Relaxed structures: P-3m1 BaMg2As2(0001) on P63mc ZnO(11-20)

5 cells of BaMg2As2(0001) on 3 of ZnO(11-20), with [1-100] along [1-101]; the film is strained by +4.8% and −3.5% in the plane and −0.1% along its normal. The learned potential PET-MAD placed the film on the substrate, for up to three pairs of terminations. DFT then relaxed up to 6 Å on each side of the interface, with the rest of the substrate held and the rest of the film rigid, and the same atoms of each slab alone.

The strained slab of P-3m1 BaMg2As2(0001) alone (30 As, 15 Ba and 30 Mg atoms), relaxed in r2SCAN+rVV10:
75
Lattice="5.2019 5.5981 0 -10.4037 5.5981 0 0 0 34.56" pbc="T T F"
Mg -2.31 3.678 6.799
Mg 1.851 4.798 6.799
Mg -9.593 5.917 6.799
Mg -5.432 7.037 6.799
Mg -1.27 8.157 6.799
As -1.626 1.1 7.38
As -4.747 4.458 7.38
As -0.586 5.578 7.38
As -7.868 7.817 7.38
As -3.707 8.937 7.38
Ba 0.112 2.957 9.57
Ba -7.171 5.196 9.57
Ba -3.009 6.316 9.57
Ba 1.152 7.435 9.57
Ba -6.13 9.675 9.57
As -2.32 3.725 11.673
As 1.841 4.845 11.673
As -9.603 5.964 11.673
As -5.441 7.084 11.673
As -1.28 8.203 11.673
Mg -1.637 1.139 12.477
Mg -4.758 4.497 12.477
Mg -0.596 5.617 12.477
Mg -7.879 7.856 12.477
Mg -3.717 8.976 12.477
Mg -2.312 3.696 14.365
Mg 1.849 4.816 14.365
Mg -9.595 5.935 14.365
Mg -5.434 7.055 14.365
Mg -1.272 8.174 14.365
As -1.628 1.111 15.17
As -4.749 4.47 15.17
As -0.587 5.59 15.17
As -7.87 7.829 15.17
As -3.708 8.949 15.17
Ba 0.106 2.977 17.285
Ba -7.176 5.217 17.285
Ba -3.015 6.336 17.285
Ba 1.147 7.456 17.285
Ba -6.136 9.695 17.285
As -2.32 3.725 19.398
As 1.841 4.845 19.398
As -9.603 5.964 19.398
As -5.441 7.084 19.398
As -1.28 8.203 19.398
Mg -1.637 1.139 20.202
Mg -4.758 4.497 20.202
Mg -0.596 5.617 20.202
Mg -7.879 7.856 20.202
Mg -3.717 8.976 20.202
Mg -2.312 3.696 22.09
Mg 1.849 4.816 22.09
Mg -9.595 5.935 22.09
Mg -5.434 7.055 22.09
Mg -1.272 8.174 22.09
As -1.628 1.111 22.895
As -4.749 4.47 22.895
As -0.587 5.59 22.895
As -7.87 7.829 22.895
As -3.708 8.949 22.895
Ba 0.101 2.999 24.997
Ba -7.181 5.238 24.997
Ba -3.02 6.358 24.997
Ba 1.141 7.477 24.997
Ba -6.141 9.717 24.997
As -2.326 3.73 27.194
As 1.836 4.85 27.194
As -9.608 5.97 27.194
As -5.447 7.089 27.194
As -1.285 8.209 27.194
Mg -1.645 1.155 27.761
Mg -4.766 4.514 27.761
Mg -0.605 5.633 27.761
Mg -7.887 7.872 27.761
Mg -3.726 8.992 27.761
